Relaxed surfaces of AgAl4 (R-3m)

Miller indices refer to the conventional cell with roughly a = 2.8 Å, c = 69.3 Å. A slab's termination, or an adsorbate's site, needn't be the most stable one. Unless it was free, the lattice is the bulk crystal's, which may come from another functional.

A (0001) slab with O added as an adsorbate (Ag6Al24O), relaxed in r2SCAN with the first 24 atoms held:
31
Lattice="0 4.9558 0 -4.2919 2.4779 0 0 0 34.9485" pbc="T T F"
Al 0 0 5.93
Al -1.431 2.478 5.93
Al -2.861 4.956 5.93
Al -2.861 1.652 8.24
Al 0 1.652 8.24
Al -1.431 4.13 8.24
Al -1.431 0.826 10.519
Al -2.861 3.304 10.519
Al 0 3.304 10.519
Al 0 0 12.796
Al -1.431 2.478 12.796
Al -2.861 4.956 12.796
Al -2.861 1.652 15.069
Al 0 1.652 15.069
Al -1.431 4.13 15.069
Ag -1.431 0.826 17.296
Ag -2.861 3.304 17.296
Ag 0 3.304 17.296
Ag 0 0 19.721
Ag -1.431 2.478 19.721
Ag -2.861 4.956 19.721
Al -2.861 1.652 21.949
Al 0 1.652 21.949
Al -1.431 4.13 21.949
Al -1.437 0.83 24.177
Al -2.861 3.297 24.177
Al -4.286 5.785 24.177
Al -0.003 0.002 26.445
Al -1.427 2.48 26.445
Al -2.861 4.952 26.445
O -2.861 1.652 27.246

A (0001) slab with O added as an adsorbate (Ag6Al24O), relaxed in r2SCAN with the first 24 atoms held:
31
Lattice="0 4.9558 0 -4.2919 2.4779 0 0 0 34.9485" pbc="T T F"
Al 0 0 6.008
Al -1.431 2.478 6.008
Al -2.861 4.956 6.008
Al -1.431 0.826 8.273
Al -2.861 3.304 8.273
Al 0 3.304 8.273
Al -2.861 1.652 10.499
Al 0 1.652 10.499
Al -1.431 4.13 10.499
Ag 0 0 12.727
Ag -1.431 2.478 12.727
Ag -2.861 4.956 12.727
Ag -1.431 0.826 15.152
Ag -2.861 3.304 15.152
Ag 0 3.304 15.152
Al -2.861 1.652 17.38
Al 0 1.652 17.38
Al -1.431 4.13 17.38
Al 0 0 19.652
Al -1.431 2.478 19.652
Al -2.861 4.956 19.652
Al -1.431 0.826 21.929
Al -2.861 3.304 21.929
Al 0 3.304 21.929
Al -0.001 1.641 24.198
Al -2.852 1.659 24.198
Al -1.442 4.137 24.198
Al -0.001 0.004 26.497
Al -1.435 2.477 26.497
Al -2.86 4.955 26.497
O -0.002 3.305 27.296
